Relaxed structures: I4/mmm In(101) on P6/mmm BaAg5(0001)

3 cells of In(101) on 1 of BaAg5(0001), with [13-1] along [11-20]; the film is strained by +1.7% and +1.1% in the plane and −2.2% along its normal. The learned potential PET-MAD placed the film on the substrate, for up to three pairs of terminations. DFT then relaxed up to 6 Å on each side of the interface, with the rest of the substrate held and the rest of the film rigid, and the same atoms of each slab alone.

The strained slab of I4/mmm In(101) alone (In15), relaxed in r2SCAN+rVV10:
15
Lattice="5.8249 0 0 -2.9125 5.0446 0 0 0 24" pbc="T T F"
In 2.925 1.624 6.734
In 0.012 3.305 6.737
In 2.927 4.987 6.736
In 4.866 1.61 9.432
In 1.955 3.292 9.434
In -0.959 4.975 9.434
In 0.985 1.625 11.995
In 3.897 3.307 11.995
In 0.985 4.988 11.995
In 2.939 1.601 14.561
In 0.026 3.283 14.561
In 2.939 4.964 14.561
In 4.892 1.599 17.218
In 1.979 3.281 17.218
In -0.933 4.963 17.218

The interface (Ag15Ba3In15), relaxed in r2SCAN+rVV10:
33
Lattice="5.8249 0 0 -2.9125 5.0446 0 0 0 38.4" pbc="T T F"
Ag 2.908 0.004 7.159
Ag 1.451 2.524 7.158
Ag 4.365 2.525 7.159
Ba 0.001 0.001 9.255
Ag 2.913 1.686 9.405
Ag 0.004 3.367 9.404
Ag 2.913 0 11.655
Ag -1.456 2.522 11.655
Ag 1.456 2.522 11.655
Ba 5.822 0.001 13.791
Ag 2.905 1.687 13.95
Ag 0 3.36 13.95
Ag 2.902 0 16.22
Ag 1.443 2.519 16.216
Ag 4.354 2.527 16.221
Ba 2.889 5.039 17.986
Ag 2.898 1.677 18.598
Ag -0.026 3.367 18.598
In 1.965 0.014 20.878
In 4.813 1.73 20.876
In 1.877 3.3 20.882
In 3.876 0.111 23.495
In 0.961 1.775 23.494
In -1.94 3.466 23.494
In -0.017 0.113 26.089
In 2.895 1.794 26.089
In -0.017 3.476 26.089
In 1.936 0.089 28.655
In -0.976 1.77 28.655
In 1.936 3.452 28.655
In 3.889 0.087 31.312
In 0.977 1.768 31.312
In -1.936 3.45 31.312
